Relaxed structures from a DFT study of one Sn atom on free-standing monolayer h-BN with a single N vacancy

They can include metastable forms and reference structures, such as a clean host or a free molecule. Learned potentials proposed many of the starting structures, and made any amorphous part.

A slab (B36N35Sn, net moment 1 μB), relaxed in r2SCAN+rVV10:
72
Lattice="14.9964 0 0 -7.4982 12.9873 0 0 0 14" pbc="T T F"
B 6.252 0.724 5.738
B 8.742 0.723 5.734
N 6.25 2.167 5.737
N 8.746 2.167 5.737
B 7.498 2.89 5.734
B -0.003 11.542 5.742
N -0.001 12.986 5.712
N 5.008 0 5.799
B 5.002 2.89 5.804
B 9.995 2.889 5.809
N 5.001 4.333 5.789
N 7.498 4.335 5.756
N 9.996 4.332 5.803
B 3.748 5.049 5.824
B 11.247 5.048 5.844
B 6.249 5.056 5.779
B 8.747 5.056 5.788
N 1.246 6.482 5.846
N 3.748 6.493 5.811
N 6.249 6.501 5.815
N 8.746 6.501 5.828
N 11.246 6.493 5.835
B -2.499 7.21 5.84
B -0.002 7.206 5.835
B 2.495 7.208 5.82
B 4.997 7.217 5.83
N -2.502 8.656 5.832
N -0.003 8.651 5.796
N 2.496 8.654 5.81
B -1.251 9.376 5.801
B 1.246 9.375 5.789
N -1.252 10.819 5.774
N 1.246 10.818 5.762
B -2.497 11.545 5.833
B 2.492 11.543 5.812
N 2.487 12.985 5.785
B 3.774 0.726 5.943
B 11.221 0.724 5.925
N 3.76 2.169 5.916
N 11.238 2.166 5.915
N 2.501 4.325 5.893
N 12.496 4.322 5.911
B -1.248 5.036 5.926
B 1.247 5.037 5.917
N -1.25 6.482 5.857
B 7.497 7.222 5.861
B 9.997 7.219 5.853
N -5.001 8.665 5.911
N 4.996 8.662 5.882
B -3.748 9.381 5.892
B 3.743 9.378 5.862
N -3.75 10.826 5.933
N 3.743 10.822 5.901
B 2.507 2.886 6.007
B 12.492 2.881 6.012
N 0 4.304 6.004
N 7.496 8.668 5.96
B 6.242 9.38 5.988
B 8.749 9.385 6.009
N 12.446 0 6.149
B 4.972 11.547 6.088
B -4.979 11.556 6.127
N 2.552 0.008 6.191
B 0.004 2.867 6.21
N -6.246 10.833 6.188
N 6.235 10.826 6.158
N 1.278 2.167 6.27
N 13.727 2.157 6.262
B 7.485 11.46 6.455
B 13.574 0.751 6.616
B 1.431 0.772 6.668
Sn -0.008 0.054 8.288

A slab (B36N35Sn, net moment 1 μB), relaxed in r2SCAN+rVV10:
72
Lattice="14.9964 0 0 -7.4982 12.9873 0 0 0 14" pbc="T T F"
B 6.234 0.713 5.739
B 8.726 0.714 5.746
N 8.724 2.158 5.74
B 7.476 2.88 5.742
N -1.261 10.808 5.743
B -0.012 11.533 5.741
N -0.018 12.976 5.716
N 6.227 2.156 5.751
B 4.979 2.877 5.83
B 9.972 2.881 5.797
N 4.978 4.32 5.834
N 7.476 4.324 5.761
N 9.974 4.325 5.767
B 6.227 5.045 5.806
B 8.726 5.046 5.764
B 11.227 5.041 5.792
N -1.264 6.474 5.825
N 6.23 6.49 5.844
N 8.727 6.49 5.789
N 11.23 6.484 5.768
B -2.513 7.198 5.783
B -0.015 7.197 5.832
B 9.981 7.205 5.787
N -2.512 8.643 5.768
N -0.013 8.642 5.79
N 9.984 8.648 5.825
B -3.759 9.364 5.811
B -1.261 9.364 5.765
B 1.236 9.368 5.812
N 1.238 10.811 5.785
B -2.508 11.531 5.786
N -2.509 12.975 5.778
N 2.472 12.979 5.815
B 3.753 0.71 5.914
N 3.733 2.152 5.927
N 11.212 2.163 5.916
N 2.478 4.309 5.946
N 12.474 4.32 5.865
B -1.268 5.029 5.901
B 1.227 5.028 5.945
B 3.728 5.037 5.88
N 1.232 6.474 5.874
N 3.732 6.483 5.873
B 2.481 7.202 5.869
B 4.981 7.211 5.882
B 7.479 7.212 5.853
N 2.486 8.648 5.859
N 4.986 8.658 5.94
N 7.482 8.657 5.946
B 3.734 9.376 5.923
B 8.74 9.364 5.943
N -3.758 10.808 5.852
B 2.484 11.538 5.855
B 11.205 0.72 5.963
B 2.479 2.866 6.029
B 12.463 2.883 5.995
N -0.021 4.298 6.005
B 6.233 9.38 6.023
N 3.738 10.822 5.965
B -4.989 11.526 6.035
N 8.752 10.805 6.106
N -4.976 12.968 6.101
N 12.426 0.009 6.235
B -0.035 2.86 6.207
N 6.238 10.83 6.213
B 4.969 11.556 6.164
N 1.235 2.136 6.251
N 13.688 2.171 6.273
B 1.377 0.717 6.538
B 7.522 11.443 6.459
B 13.542 0.792 6.716
Sn -0.006 0.016 8.284

A slab (B36N35Sn, net moment 1 μB), relaxed in r2SCAN+rVV10:
72
Lattice="14.9964 0 0 -7.4982 12.9873 0 0 0 14" pbc="T T F"
Sn -0.006 0.05 5.71
B 1.432 0.774 7.324
B 13.575 0.748 7.387
B 7.483 11.46 7.547
N 1.279 2.167 7.726
N 13.728 2.155 7.733
N 2.552 0.009 7.803
B 0.005 2.866 7.785
N -6.247 10.834 7.812
N 6.234 10.825 7.849
N 12.446 -0.001 7.852
B 4.972 11.546 7.917
B -4.98 11.557 7.871
B 2.508 2.886 7.99
B 12.492 2.881 7.979
N 0 4.304 7.99
N 7.496 8.668 8.045
B 6.241 9.38 8.02
B 8.748 9.386 7.993
B 3.774 0.727 8.053
B 11.22 0.723 8.072
N 3.761 2.17 8.08
N 11.238 2.166 8.078
N 2.501 4.326 8.106
N 12.496 4.322 8.079
B -1.248 5.036 8.067
B 1.247 5.037 8.082
B 11.247 5.048 8.148
N -1.25 6.482 8.14
B 7.497 7.223 8.142
B 9.997 7.219 8.145
N -5.002 8.665 8.089
N 4.996 8.662 8.128
B -3.749 9.382 8.109
B 3.743 9.378 8.147
N -3.751 10.827 8.067
N 3.742 10.822 8.107
N 5.008 0 8.201
B 5.003 2.89 8.194
B 9.995 2.889 8.184
N 5.001 4.334 8.211
N 7.499 4.335 8.242
N 9.996 4.332 8.189
B 3.748 5.049 8.178
B 6.249 5.056 8.222
B 8.747 5.056 8.208
N 1.246 6.482 8.156
N 3.748 6.493 8.195
N 6.249 6.501 8.19
N 8.746 6.501 8.171
N 11.246 6.493 8.159
B -2.499 7.21 8.157
B -0.002 7.206 8.167
B 2.495 7.208 8.186
B 4.997 7.217 8.177
N -2.502 8.656 8.168
N -0.003 8.651 8.209
N 2.496 8.654 8.199
B -1.252 9.376 8.203
B 1.245 9.375 8.219
N -1.253 10.819 8.23
N 1.246 10.818 8.245
B -2.498 11.545 8.168
B 2.491 11.543 8.192
N 2.487 12.986 8.214
B 6.252 0.724 8.262
B 8.742 0.723 8.265
N 6.251 2.168 8.261
N 8.747 2.167 8.258
B 7.499 2.89 8.263
B -0.003 11.542 8.262
N -0.002 12.986 8.29

A slab (B36N35Sn, net moment 1 μB), relaxed in r2SCAN+rVV10:
72
Lattice="14.9964 0 0 -7.4982 12.9873 0 0 0 14" pbc="T T F"
Sn 7.498 12.973 5.714
B 7.467 11.328 7.28
B 1.3 0.827 7.482
B 13.672 0.803 7.526
N 2.463 -0.001 7.749
N 8.727 10.764 7.738
N 6.225 10.758 7.759
B -5.039 11.523 7.798
B 4.997 11.515 7.822
N 5.002 12.978 7.77
N 1.24 2.192 7.902
N 13.73 2.182 7.897
B 3.72 0.713 7.957
B 11.241 0.71 7.958
N 11.237 2.153 8.044
B -0.014 2.906 7.971
B 6.227 9.346 8.041
B 8.729 9.351 8.023
N -3.786 10.82 7.998
N 3.745 10.816 8.02
B -2.53 11.536 8.045
N -2.528 12.979 8.033
N 2.493 12.978 8.034
B 6.226 0.711 8.094
B 8.735 0.71 8.092
N 3.728 2.156 8.059
N 6.229 2.152 8.142
N 8.734 2.151 8.134
B 2.489 2.894 8.08
B 9.984 2.873 8.137
B 12.477 2.89 8.059
N 7.48 8.629 8.1
B -3.776 9.375 8.113
B 3.737 9.372 8.139
N -1.275 10.818 8.113
N 1.236 10.818 8.121
B -0.02 11.536 8.11
B 2.49 11.534 8.056
N -0.018 12.978 8.1
B 4.979 2.873 8.154
B 7.481 2.872 8.176
N -0.018 4.331 8.157
N 2.482 4.327 8.218
N 4.979 4.314 8.241
N 7.481 4.313 8.234
N 9.983 4.314 8.214
N 12.48 4.324 8.187
B 8.732 5.035 8.242
B 11.229 5.043 8.226
B -1.269 5.051 8.202
B 1.234 5.051 8.219
N -1.269 6.492 8.247
B -2.521 7.213 8.235
B -0.019 7.214 8.243
B 7.481 7.196 8.218
B 9.979 7.203 8.231
N 4.979 8.641 8.188
N 9.979 8.643 8.159
N -2.523 8.657 8.188
N -0.02 8.657 8.21
N 2.484 8.655 8.211
B -1.272 9.376 8.169
B 1.233 9.375 8.18
B 3.733 5.043 8.259
B 6.231 5.035 8.257
N 1.232 6.492 8.263
N 3.73 6.485 8.286
N 6.23 6.476 8.268
N 8.732 6.476 8.251
N 11.23 6.485 8.253
B 2.484 7.212 8.261
B 4.981 7.201 8.259

A slab (B36N35Sn, net moment 1 μB), relaxed in r2SCAN+rVV10:
72
Lattice="14.9964 0 0 -7.4982 12.9873 0 0 0 14" pbc="T T F"
N 2.535 4.361 5.683
N 5.039 4.351 5.706
B 3.784 5.073 5.665
N 1.259 6.506 5.706
N 3.774 6.514 5.665
B 2.51 7.222 5.675
N 2.502 8.664 5.704
B 1.244 9.379 5.746
N 7.507 0.007 5.795
B 6.269 0.737 5.807
N 3.799 2.19 5.837
N 6.29 2.18 5.791
B 2.559 2.935 5.845
B 5.044 2.908 5.759
B 1.268 5.064 5.768
B 6.287 5.066 5.81
B 0.001 7.215 5.806
B 5.021 7.225 5.786
N -0.006 8.662 5.784
B 3.747 9.372 5.84
N 1.241 10.823 5.786
B -0.008 11.551 5.803
N 5.024 0.015 5.888
B 8.747 0.73 5.918
B 7.541 2.898 5.89
N 7.536 4.341 5.911
N -1.243 6.496 5.948
N 6.278 6.512 5.851
N 5.006 8.665 5.889
B -1.254 9.386 5.884
N -1.258 10.832 5.862
B 2.477 11.536 5.943
B 3.803 0.754 6.015
N 8.785 2.168 6.004
N 0.031 4.351 5.964
B 8.786 5.051 6.042
B -2.489 7.221 6.029
B 7.522 7.229 6.005
N -2.503 8.672 6.003
N 3.728 10.807 6.008
B -2.502 11.561 5.969
N 2.475 12.979 6.038
B -1.229 5.046 6.056
N -3.729 6.49 6.121
N 8.771 6.501 6.065
B 10.017 7.224 6.124
N 7.504 8.678 6.124
B -3.749 9.403 6.114
B 6.238 9.374 6.124
N -3.76 10.855 6.143
N 1.342 2.25 6.154
B 10.044 2.869 6.204
N -2.459 4.299 6.243
N 10.032 4.317 6.163
B 11.289 5.032 6.183
N -4.997 8.679 6.175
B 8.748 9.408 6.246
B 0.046 2.932 6.255
N 2.586 0.059 6.391
N 6.195 10.796 6.431
N -6.273 10.864 6.444
B -4.995 11.593 6.36
B 11.134 0.683 6.51
N 11.278 2.12 6.469
B 12.597 2.836 6.492
B 4.906 11.459 6.489
B 1.525 0.957 6.711
N -1.116 2.207 6.651
B 7.432 11.507 6.662
N 4.671 12.791 7.09
Sn -0.244 0.522 7.863
B 12.635 0.183 8.335
